Relaxed structures: KBaTa2O6

In KBaTa2O6, one O atom in 18 was replaced by C or N. All runs used one cell of 30 atoms, in which the atoms and the lattice relaxed.

KBaTa2O6 (I4/mmm), relaxed in r2SCAN:
{"group": "I4/mmm", "cell": {"a": 5.717, "c": 8.083}, "sites": [["Ba", "2b", 0, 0, 0.5], ["K", "2a", 0, 0, 0], ["O", "4c", 0, 0.5, 0], ["O", "8f", 0.25, 0.25, 0.25], ["Ta", "4d", 0, 0.5, 0.25]]}

KBaTa2O6 (I4/mmm), relaxed in PBEsol:
{"group": "I4/mmm", "cell": {"a": 5.698, "c": 8.057}, "sites": [["Ba", "2b", 0, 0, 0.5], ["K", "2a", 0, 0, 0], ["O", "4c", 0, 0.5, 0], ["O", "8f", 0.25, 0.25, 0.25], ["Ta", "4d", 0, 0.5, 0.25]]}

KBaTa2O6 (I4/mmm), relaxed in r2SCAN+D3(BJ):
{"group": "I4/mmm", "cell": {"a": 5.703, "c": 8.064}, "sites": [["Ba", "2b", 0, 0, 0.5], ["K", "2a", 0, 0, 0], ["O", "4c", 0, 0.5, 0], ["O", "8f", 0.25, 0.25, 0.25], ["Ta", "4d", 0, 0.5, 0.25]]}

KBaTa2O6 (I4/mmm), relaxed in HSE06:
{"group": "I4/mmm", "cell": {"a": 5.707, "c": 8.068}, "sites": [["Ba", "2b", 0, 0, 0.5], ["K", "2a", 0, 0, 0], ["O", "4c", 0, 0.5, 0], ["O", "8f", 0.25, 0.25, 0.25], ["Ta", "4d", 0, 0.5, 0.25]]}

C substituting for O in KBaTa2O6 (I4/mmm), 1 in 18, relaxed in r2SCAN:
{"group": "C2/m", "cell": {"a": 8.088, "b": 8.186, "c": 12.769, "beta": 108.31}, "sites": [["Ba", "2a", 0, 0, 0], ["Ba", "4i", 0.1653, 0.5, 0.3399], ["C", "2c", 0, 0, 0.5], ["K", "2b", 0, 0.5, 0], ["K", "4i", 0.1726, 0, 0.336], ["O", "2d", 0, 0.5, 0.5], ["O", "4e", 0.25, 0.25, 0], ["O", "4f", 0.25, 0.25, 0.5], ["O", "4i", 0.1675, 0, 0.8352], ["O", "4i", 0.1704, 0.5, 0.8376], ["O", "8j", 0.0817, 0.2502, 0.1646], ["O", "8j", 0.0868, 0.254, 0.6718], ["Ta", "4h", 0, 0.2407, 0.5], ["Ta", "8j", 0.1669, 0.2502, 0.8324]]}

C substituting for O in KBaTa2O6 (I4/mmm), 1 in 18, relaxed in PBEsol:
{"group": "C2/m", "cell": {"a": 8.059, "b": 8.16, "c": 12.726, "beta": 108.32}, "sites": [["Ba", "2a", 0, 0, 0], ["Ba", "4i", 0.167, 0.5, 0.3404], ["C", "2c", 0, 0, 0.5], ["K", "2b", 0, 0.5, 0], ["K", "4i", 0.1716, 0, 0.3363], ["O", "2d", 0, 0.5, 0.5], ["O", "4e", 0.25, 0.25, 0], ["O", "4f", 0.25, 0.25, 0.5], ["O", "4i", 0.1671, 0, 0.8351], ["O", "4i", 0.1706, 0.5, 0.8378], ["O", "8j", 0.0819, 0.2502, 0.1648], ["O", "8j", 0.0863, 0.2546, 0.6711], ["Ta", "4h", 0, 0.2425, 0.5], ["Ta", "8j", 0.1668, 0.2505, 0.8324]]}

C substituting for O in KBaTa2O6 (I4/mmm), 1 in 18, relaxed in r2SCAN+D3(BJ):
{"group": "C2/m", "cell": {"a": 8.069, "b": 8.164, "c": 12.737, "beta": 108.31}, "sites": [["Ba", "2a", 0, 0, 0], ["Ba", "4i", 0.1655, 0.5, 0.3399], ["C", "2c", 0, 0, 0.5], ["K", "2b", 0, 0.5, 0], ["K", "4i", 0.1725, 0, 0.336], ["O", "2d", 0, 0.5, 0.5], ["O", "4e", 0.25, 0.25, 0], ["O", "4f", 0.25, 0.25, 0.5], ["O", "4i", 0.1674, 0, 0.8352], ["O", "4i", 0.1704, 0.5, 0.8377], ["O", "8j", 0.0817, 0.2502, 0.1646], ["O", "8j", 0.0867, 0.2542, 0.6716], ["Ta", "4h", 0, 0.2408, 0.5], ["Ta", "8j", 0.1669, 0.2503, 0.8323]]}

C substituting for O in KBaTa2O6 (I4/mmm), 1 in 18, relaxed in HSE06:
{"group": "C2/m", "cell": {"a": 8.074, "b": 8.173, "c": 12.748, "beta": 108.31}, "sites": [["Ba", "2a", 0, 0, 0], ["Ba", "4i", 0.1658, 0.5, 0.3404], ["C", "2c", 0, 0, 0.5], ["K", "2b", 0, 0.5, 0], ["K", "4i", 0.1723, 0, 0.3363], ["O", "2d", 0, 0.5, 0.5], ["O", "4e", 0.25, 0.25, 0], ["O", "4f", 0.25, 0.25, 0.5], ["O", "4i", 0.1674, 0, 0.8353], ["O", "4i", 0.1706, 0.5, 0.8378], ["O", "8j", 0.0817, 0.2501, 0.1645], ["O", "8j", 0.0868, 0.2542, 0.672], ["Ta", "4h", 0, 0.2405, 0.5], ["Ta", "8j", 0.1669, 0.2503, 0.8324]]}

N substituting for O in KBaTa2O6 (I4/mmm), 1 in 18, relaxed in r2SCAN:
{"group": "C2/m", "cell": {"a": 8.085, "b": 8.103, "c": 12.776, "beta": 108.34}, "sites": [["Ba", "2a", 0, 0, 0], ["Ba", "4i", 0.1649, 0.5, 0.3364], ["K", "2b", 0, 0.5, 0], ["K", "4i", 0.1701, 0, 0.3349], ["N", "2c", 0, 0, 0.5], ["O", "2d", 0, 0.5, 0.5], ["O", "4e", 0.25, 0.25, 0], ["O", "4f", 0.25, 0.25, 0.5], ["O", "4i", 0.1672, 0, 0.8342], ["O", "4i", 0.1685, 0.5, 0.835], ["O", "8j", 0.0825, 0.2501, 0.1659], ["O", "8j", 0.0849, 0.2513, 0.6687], ["Ta", "4h", 0, 0.2417, 0.5], ["Ta", "8j", 0.167, 0.25, 0.8329]]}

N substituting for O in KBaTa2O6 (I4/mmm), 1 in 18, relaxed in PBEsol:
{"group": "C2/m", "cell": {"a": 8.057, "b": 8.08, "c": 12.733, "beta": 108.35}, "sites": [["Ba", "2a", 0, 0, 0], ["Ba", "4i", 0.1659, 0.5, 0.3369], ["K", "2b", 0, 0.5, 0], ["K", "4i", 0.1698, 0, 0.3353], ["N", "2c", 0, 0, 0.5], ["O", "2d", 0, 0.5, 0.5], ["O", "4e", 0.25, 0.25, 0], ["O", "4f", 0.25, 0.25, 0.5], ["O", "4i", 0.167, 0, 0.8341], ["O", "4i", 0.1686, 0.5, 0.8352], ["O", "8j", 0.0826, 0.2502, 0.1659], ["O", "8j", 0.0847, 0.2516, 0.6685], ["Ta", "4h", 0, 0.2425, 0.5], ["Ta", "8j", 0.1669, 0.2501, 0.8329]]}

N substituting for O in KBaTa2O6 (I4/mmm), 1 in 18, relaxed in r2SCAN+D3(BJ):
{"group": "C2/m", "cell": {"a": 8.065, "b": 8.083, "c": 12.745, "beta": 108.34}, "sites": [["Ba", "2a", 0, 0, 0], ["Ba", "4i", 0.1651, 0.5, 0.3364], ["K", "2b", 0, 0.5, 0], ["K", "4i", 0.17, 0, 0.3349], ["N", "2c", 0, 0, 0.5], ["O", "2d", 0, 0.5, 0.5], ["O", "4e", 0.25, 0.25, 0], ["O", "4f", 0.25, 0.25, 0.5], ["O", "4i", 0.1672, 0, 0.8341], ["O", "4i", 0.1685, 0.5, 0.8351], ["O", "8j", 0.0825, 0.2501, 0.1659], ["O", "8j", 0.0848, 0.2514, 0.6687], ["Ta", "4h", 0, 0.2419, 0.5], ["Ta", "8j", 0.167, 0.25, 0.8329]]}

N substituting for O in KBaTa2O6 (I4/mmm), 1 in 18, relaxed in HSE06:
{"group": "C2/m", "cell": {"a": 8.071, "b": 8.089, "c": 12.755, "beta": 108.35}, "sites": [["Ba", "2a", 0, 0, 0], ["Ba", "4i", 0.1653, 0.5, 0.3367], ["K", "2b", 0, 0.5, 0], ["K", "4i", 0.17, 0, 0.3351], ["N", "2c", 0, 0, 0.5], ["O", "2d", 0, 0.5, 0.5], ["O", "4e", 0.25, 0.25, 0], ["O", "4f", 0.25, 0.25, 0.5], ["O", "4i", 0.1672, 0, 0.8342], ["O", "4i", 0.1685, 0.5, 0.8351], ["O", "8j", 0.0826, 0.2501, 0.1659], ["O", "8j", 0.0849, 0.2513, 0.6688], ["Ta", "4h", 0, 0.2417, 0.5], ["Ta", "8j", 0.1669, 0.25, 0.8329]]}
